Relaxed point defects in YMg2Au (Cmcm)

Each is one defect in a periodic cell, named by the atoms that it adds and removes. Nearby atoms may have rearranged, and its site needn't be the most stable one. Unless it was free, the lattice is the bulk crystal's, which may come from another functional.

One interstitial H atom (Au8HMg16Y8), relaxed in r2SCAN with the lattice free:
33
Lattice="-8.7992 0 0 4.3996 0.0241 -8.0666 -8.7992 -10.303 8.0973" pbc="T T T"
Au -0.05 -2.337 -6.081
Au -4.458 -2.391 -6.042
Mg -6.65 -1.471 -4.493
Mg -2.239 -1.47 -4.51
Mg -4.449 -3.592 -3.588
Mg -0.051 -3.553 -3.603
Y -6.668 -5.698 -2.054
Y -4.404 -0.568 -2.07
Y -2.242 -5.703 -2.045
Au -6.649 -2.689 -2.042
Au -2.238 -2.705 -2.05
Y -0.028 -0.51 -1.965
Mg -11.041 -8.715 -0.458
Mg -6.657 -8.7 -0.464
Mg -8.849 -3.586 -0.466
Mg -4.45 -3.591 -0.481
Mg -8.849 -6.621 0.44
Mg -4.449 -6.627 0.424
Mg -6.641 -1.497 0.416
Mg -2.258 -1.512 0.422
Y -13.227 -9.702 1.923
Y -8.803 -9.645 2.028
Au -11.049 -7.523 2
Au -6.637 -7.507 2.008
Y -11.068 -4.515 2.013
Y -6.642 -4.509 2.003
Mg -8.849 -6.62 3.546
Mg -13.25 -6.659 3.561
Mg -11.05 -8.742 4.451
Mg -6.639 -8.743 4.468
Au -13.249 -7.875 6.039
Au -8.857 -7.822 6
H -16.737 -10.27 8.061
